Relaxed structures from a DFT study of these cases:
- bis(cyclopentadienyl)dimethylhafnium adsorbed on a full inhibitor layer of trimethoxy(propyl)silane (bound by Si(nPr)(OMe)3 → SiC5H13O2* + CH2O* + ½ H2; 2.0 per nm²) on bare W(110)
- the reaction [CH2O]* + HfCp2Me2 → Me* + [CH2O]Hf(C5H5)2Me* (HfCp2Me2 = bis(cyclopentadienyl)dimethylhafnium) at a full inhibitor layer of trimethoxy(propyl)silane (bound by Si(nPr)(OMe)3 → SiC5H13O2* + CH2O* + ½ H2; 2.0 per nm²) on bare W(110)
- the reaction HfCp2Me2 → Hf(C5H5)2Me* + Me* (HfCp2Me2 = bis(cyclopentadienyl)dimethylhafnium) at a full inhibitor layer of trimethoxy(propyl)silane (bound by Si(nPr)(OMe)3 → SiC5H13O2* + CH2O* + ½ H2; 2.0 per nm²) on bare W(110)
- bis(cyclopentadienyl)dimethylhafnium adsorbed on a full inhibitor layer of trimethoxy(propyl)silane (bound by Si(nPr)(OMe)3 → SiC5H13O2* + CH2O* + ½ H2; 2.0 per nm²), less one molecule per cell, on bare W(110)
- the reaction HfCp2Me2 → Hf(C5H5)2Me* + Me* (HfCp2Me2 = bis(cyclopentadienyl)dimethylhafnium) at a full inhibitor layer of trimethoxy(propyl)silane (bound by Si(nPr)(OMe)3 → SiC5H13O2* + CH2O* + ½ H2; 2.0 per nm²), less one molecule per cell, on bare W(110)

They can include metastable forms and reference structures, such as a clean host or a free molecule. Learned potentials proposed many of the starting structures, and made any amorphous part.

A slab (C24H46HfO6Si2W84), relaxed in r2SCAN+rVV10 with the first 42 atoms held:
163
Lattice="12.9382 0 0 -5.9863 11.47 0 0 0 27.5" pbc="T T F"
W 3.862 0.273 6
W 11.586 0.819 6
W 6.373 1.365 6
W 1.159 1.912 6
W 8.883 2.458 6
W 3.669 3.004 6
W -1.545 3.55 6
W 6.179 4.096 6
W 0.965 4.643 6
W 8.69 5.189 6
W 3.476 5.735 6
W -1.738 6.281 6
W 5.986 6.827 6
W 0.772 7.374 6
W 8.497 7.92 6
W 3.283 8.466 6
W -1.931 9.012 6
W 5.793 9.558 6
W 0.579 10.104 6
W -4.635 10.651 6
W 3.09 11.197 6
W 0 0 8.235
W 7.724 0.546 8.235
W 2.51 1.092 8.235
W 10.235 1.639 8.235
W 5.021 2.185 8.235
W -0.193 2.731 8.235
W 7.531 3.277 8.235
W 2.317 3.823 8.235
W 10.042 4.37 8.235
W 4.828 4.916 8.235
W -0.386 5.462 8.235
W 7.338 6.008 8.235
W 2.124 6.554 8.235
W -3.09 7.101 8.235
W 4.635 7.647 8.235
W -0.579 8.193 8.235
W 7.145 8.739 8.235
W 1.931 9.285 8.235
W -3.283 9.832 8.235
W 4.441 10.378 8.235
W -0.772 10.924 8.235
W 6.009 6.815 10.443
W 3.866 0.277 10.493
W 11.587 0.829 10.48
W 6.372 1.348 10.46
W 1.163 1.926 10.457
W 8.881 2.462 10.464
W 3.676 2.991 10.477
W -1.548 3.536 10.469
W 6.183 4.097 10.495
W 0.955 4.649 10.468
W 8.7 5.203 10.482
W 3.483 5.727 10.488
W -1.747 6.275 10.478
W 0.799 7.367 10.455
W 8.494 7.914 10.485
W 3.264 8.452 10.475
W -1.94 9.01 10.471
W 5.777 9.555 10.454
W 0.564 10.102 10.472
W -4.651 10.662 10.456
W 3.09 11.19 10.475
W 7.703 0.54 12.592
W 7.526 3.248 12.594
W -0.357 5.452 12.611
W 4.605 7.649 12.634
W -0.557 8.136 12.6
W 7.169 8.765 12.634
W 4.466 10.358 12.618
W 6.937 11.446 12.586
W 2.446 1.082 12.67
W 10.202 1.579 12.739
W 5.03 2.167 12.713
W -0.197 2.726 12.747
W 2.353 3.822 12.674
W 10.047 4.348 12.656
W 4.837 4.939 12.655
W 7.354 6.006 12.738
W -3.074 7.187 12.719
W 1.911 9.296 12.68
W -3.318 9.836 12.659
W -0.798 10.925 12.669
W 2.127 6.501 12.759
O -2.049 10.044 14.301
O 8.512 6.61 14.437
C -1.962 8.601 14.357
C -1.192 4.202 14.543
C 7.374 7.419 14.491
H -0.846 8.389 14.582
H 7.641 8.524 14.64
C 9.713 2.983 14.697
Si 3.056 2.774 14.829
C 10.274 4.345 14.817
Si 3.533 7.996 14.824
O 2.389 9.316 14.813
O 2.544 1.101 14.872
C 10.835 2.011 14.882
O 4.761 2.377 14.87
C -0.799 2.78 14.881
H -0.535 5.014 14.889
O 2.369 6.727 14.996
H 8.712 2.77 15.056
H 9.736 5.224 15.145
H -2.474 8.225 15.249
H 6.692 7.109 15.282
H 0.663 0.415 15.402
H 10.722 1.07 15.408
H -0.012 2.568 15.601
H 4.914 0.497 15.746
H 6.409 1.472 15.667
H 0.537 7.386 15.702
H 5.784 9.593 15.717
H 2.1 11.16 15.66
C 1.699 0.387 15.763
C 5.334 1.502 15.848
H 0.739 10.026 15.818
C 1.828 10.116 15.846
H -3.953 10.818 15.788
H 0.972 5.69 16.049
C 1.351 6.71 15.981
H 3.676 5.304 16.294
C 4.373 8.156 16.514
C 2.803 3.363 16.615
H -1.386 6.424 16.572
H 5.003 7.263 16.614
H 1.771 3.71 16.745
C 5.242 9.412 16.654
H 1.749 0.822 16.762
H 5.136 1.894 16.849
H 2.212 9.8 16.818
H 4.599 10.29 16.794
Hf 10.783 3.383 16.949
H 4.814 4.115 16.856
H 8.756 1.439 16.982
C 3.788 4.473 16.994
H 1.761 7.004 16.951
H 12.142 0.885 17.214
H 2.923 2.516 17.305
H 3.66 8.098 17.347
H 7.995 2.979 17.4
C -1.657 5.804 17.414
H 9.063 5.98 17.433
C 8.886 2.359 17.564
H 6.917 8.476 17.655
C 6.234 9.317 17.808
C -0.872 1.769 17.855
C 9.964 5.571 17.87
H 6.832 10.226 17.904
H 0.148 2.076 18.114
H 0.299 4.993 18.123
C -0.775 5.049 18.22
C 3.616 4.96 18.428
H 8.887 2.077 18.621
H 2.613 5.364 18.593
H 4.334 5.746 18.675
H 11.592 1.445 18.79
H 5.719 9.155 18.759
C 10.035 4.695 18.977
H 3.756 4.141 19.139
C -1.549 4.366 19.189
H 9.195 4.323 19.541
H -1.165 3.698 19.943

A slab (C12H30O6Si2W84), relaxed in r2SCAN+rVV10 with the first 42 atoms held:
134
Lattice="12.9382 0 0 -5.9863 11.47 0 0 0 27.5" pbc="T T F"
W 3.862 0.273 6
W 11.586 0.819 6
W 6.373 1.365 6
W 1.159 1.912 6
W 8.883 2.458 6
W 3.669 3.004 6
W -1.545 3.55 6
W 6.179 4.096 6
W 0.965 4.643 6
W 8.69 5.189 6
W 3.476 5.735 6
W -1.738 6.281 6
W 5.986 6.827 6
W 0.772 7.374 6
W 8.497 7.92 6
W 3.283 8.466 6
W -1.931 9.012 6
W 5.793 9.558 6
W 0.579 10.104 6
W -4.635 10.651 6
W 3.09 11.197 6
W 0 0 8.235
W 7.724 0.546 8.235
W 2.51 1.092 8.235
W 10.235 1.639 8.235
W 5.021 2.185 8.235
W -0.193 2.731 8.235
W 7.531 3.277 8.235
W 2.317 3.823 8.235
W 10.042 4.37 8.235
W 4.828 4.916 8.235
W -0.386 5.462 8.235
W 7.338 6.008 8.235
W 2.124 6.554 8.235
W -3.09 7.101 8.235
W 4.635 7.647 8.235
W -0.579 8.193 8.235
W 7.145 8.739 8.235
W 1.931 9.285 8.235
W -3.283 9.832 8.235
W 4.441 10.378 8.235
W -0.772 10.924 8.235
W 6.011 6.815 10.447
W 3.864 0.28 10.497
W 11.578 0.817 10.466
W 6.374 1.355 10.471
W 1.155 1.927 10.47
W 8.882 2.451 10.461
W 3.678 2.993 10.479
W -1.549 3.544 10.476
W 6.181 4.102 10.485
W 0.961 4.664 10.453
W 8.708 5.196 10.492
W 3.486 5.729 10.484
W -1.737 6.29 10.466
W 0.802 7.373 10.452
W 8.495 7.912 10.491
W 3.268 8.455 10.476
W -1.942 9.009 10.474
W 5.783 9.554 10.464
W 0.562 10.108 10.474
W -4.647 10.659 10.457
W 3.084 11.185 10.476
W 7.717 0.556 12.611
W 10.229 1.615 12.646
W -0.202 2.724 12.632
W 7.577 3.26 12.613
W 10.073 4.346 12.6
W 4.834 4.931 12.644
W -0.378 5.433 12.602
W 4.594 7.659 12.642
W -0.548 8.137 12.596
W 7.172 8.755 12.645
W 4.463 10.387 12.631
W 6.936 11.467 12.604
W 2.445 1.092 12.7
W 5.04 2.171 12.712
W 2.335 3.825 12.678
W 7.361 5.994 12.745
W 2.125 6.512 12.74
W -3.046 7.162 12.745
W 1.914 9.317 12.68
W -3.317 9.833 12.659
W -0.793 10.932 12.668
O -2.043 10.03 14.295
O 8.554 6.561 14.409
C -1.942 8.585 14.359
C 7.419 7.377 14.506
H -0.826 8.376 14.582
H 7.69 8.475 14.663
Si 3.102 2.795 14.827
Si 3.467 7.948 14.828
O 2.328 9.27 14.819
O 2.552 1.123 14.911
O 4.794 2.373 14.865
O 2.293 6.673 14.958
H 6.755 7.056 15.309
H -2.442 8.204 15.254
H 0.561 1.286 15.518
H -4.722 11.122 15.503
H 0.59 5.768 15.631
C 1.465 0.7 15.735
H 6.458 1.509 15.669
H 5.739 9.511 15.734
H 0.7 10.109 15.746
H 4.975 0.511 15.767
H 0.613 7.538 15.833
H 2.184 11.095 15.757
C 5.384 1.522 15.854
C 1.215 6.626 15.889
C 1.786 10.079 15.858
H 3.715 5.363 16.298
C 4.299 8.104 16.517
C 2.862 3.417 16.598
H 4.952 7.229 16.62
C 5.137 9.381 16.642
H 1.834 3.773 16.728
H 4.48 10.258 16.676
H 1.741 0.806 16.787
H 5.178 1.927 16.847
H 4.881 4.172 16.793
H 2.057 9.665 16.831
H 1.617 6.508 16.899
C 3.856 4.517 16.973
H 2.978 2.566 17.284
H 3.579 8.032 17.343
H 6.751 8.539 17.815
C 6.048 9.375 17.863
H 6.627 10.298 17.936
C 3.726 4.966 18.423
H 2.719 5.337 18.633
H 4.434 5.763 18.664
H 5.472 9.266 18.786
H 3.912 4.134 19.107

A slab (C24H46HfO6Si2W84), relaxed in r2SCAN+rVV10 with the first 42 atoms held:
163
Lattice="12.9382 0 0 -5.9863 11.47 0 0 0 27.5" pbc="T T F"
W 3.862 0.273 6
W 11.586 0.819 6
W 6.373 1.365 6
W 1.159 1.912 6
W 8.883 2.458 6
W 3.669 3.004 6
W -1.545 3.55 6
W 6.179 4.096 6
W 0.965 4.643 6
W 8.69 5.189 6
W 3.476 5.735 6
W -1.738 6.281 6
W 5.986 6.827 6
W 0.772 7.374 6
W 8.497 7.92 6
W 3.283 8.466 6
W -1.931 9.012 6
W 5.793 9.558 6
W 0.579 10.104 6
W -4.635 10.651 6
W 3.09 11.197 6
W 0 0 8.235
W 7.724 0.546 8.235
W 2.51 1.092 8.235
W 10.235 1.639 8.235
W 5.021 2.185 8.235
W -0.193 2.731 8.235
W 7.531 3.277 8.235
W 2.317 3.823 8.235
W 10.042 4.37 8.235
W 4.828 4.916 8.235
W -0.386 5.462 8.235
W 7.338 6.008 8.235
W 2.124 6.554 8.235
W -3.09 7.101 8.235
W 4.635 7.647 8.235
W -0.579 8.193 8.235
W 7.145 8.739 8.235
W 1.931 9.285 8.235
W -3.283 9.832 8.235
W 4.441 10.378 8.235
W -0.772 10.924 8.235
W 5.779 9.544 10.443
W -4.646 10.668 10.445
W 3.864 0.283 10.486
W 11.575 0.811 10.453
W 6.369 1.36 10.46
W 1.16 1.932 10.467
W 8.877 2.46 10.476
W 3.678 2.998 10.476
W -1.548 3.539 10.484
W 6.186 4.101 10.487
W 0.963 4.658 10.462
W 8.701 5.196 10.491
W 3.489 5.73 10.492
W -1.747 6.272 10.479
W 6 6.824 10.455
W 0.797 7.363 10.461
W 8.497 7.915 10.474
W 3.273 8.458 10.494
W -1.942 9.014 10.456
W 0.573 10.11 10.476
W 3.082 11.183 10.47
W 12.922 0.006 12.565
W 7.733 0.509 12.625
W -0.188 2.705 12.634
W 7.586 3.282 12.642
W -0.389 5.449 12.641
W -0.567 8.149 12.581
W 7.156 8.789 12.592
W -3.312 9.851 12.645
W 2.455 1.086 12.697
W 10.232 1.665 12.704
W 5.054 2.164 12.673
W 2.387 3.807 12.687
W 10.1 4.315 12.744
W 4.844 4.931 12.651
W 7.346 6.002 12.706
W 2.138 6.492 12.749
W -3.091 7.21 12.685
W 4.574 7.671 12.706
W 1.876 9.253 12.699
W 4.424 10.404 12.651
W -0.783 10.921 12.658
C -1.974 8.581 14.347
O -2.035 10.024 14.289
C 9.449 0.4 14.375
O 8.503 6.682 14.37
C 7.353 7.472 14.418
H 8.303 0.201 14.496
H 3.935 10.803 14.531
H -0.865 8.328 14.571
H 7.62 8.581 14.567
C -1.972 5.126 14.691
H -0.909 5.52 14.679
O 4.854 2.271 14.849
H 0.491 2.562 14.777
Si 3.177 2.786 14.84
O 2.525 1.156 14.907
Si 3.439 7.952 14.92
O 2.147 9.157 14.859
H 7.01 3.087 14.982
H -2.568 5.981 15.015
O 2.362 6.587 14.973
H 12.072 0.244 15.19
H 6.69 7.161 15.219
H -2.488 8.224 15.245
H 6.281 0.935 15.388
H 9.593 0.65 15.458
Hf 10.26 2.817 15.489
H 0.389 9.978 15.504
H 4.64 0.348 15.6
C -0.226 2.34 15.577
H 1.023 5.248 15.64
H -4.566 11.032 15.555
C 5.282 1.219 15.712
H -1.826 4.631 15.713
H 8.287 5.32 15.715
C 12.088 1.103 15.847
C 7.747 3.175 15.778
H 0.481 6.934 15.787
C 1.338 6.261 15.889
C 1.335 9.634 15.924
C 2.132 0.283 15.963
H 6.217 9.408 15.991
C 8.348 4.37 16.217
H 4.022 5.271 16.388
H 1.834 10.47 16.426
H -2.996 11.206 16.357
H 7.795 1.126 16.68
H 5.291 1.572 16.747
C 8.119 2.152 16.694
C -0.443 3.178 16.705
C 3.085 3.346 16.654
H 1.157 8.851 16.663
H 1.658 0.856 16.762
H 5.145 3.995 16.771
H -0.065 4.177 16.843
H 5.688 6.972 16.822
C 3.92 8.229 16.762
H 2.093 3.728 16.899
H 1.723 6.288 16.914
C 4.15 4.382 17.015
C 6.299 9.045 17.02
H 3.721 9.288 16.976
C 11.47 1.185 17.112
H 7.337 8.751 17.195
H 3.22 2.457 17.287
C 5.325 7.901 17.273
C 9.082 4.094 17.393
H 3.178 7.677 17.355
H 10.898 0.403 17.589
C -1.188 2.462 17.651
C 8.903 2.731 17.707
H 6.077 9.886 17.682
H 9.655 4.812 17.963
H 5.289 7.705 18.35
C 4.107 4.764 18.491
H 9.3 2.206 18.559
H 11.427 2.843 18.606
H 3.15 5.227 18.751
H 4.903 5.462 18.754
H 4.218 3.877 19.121
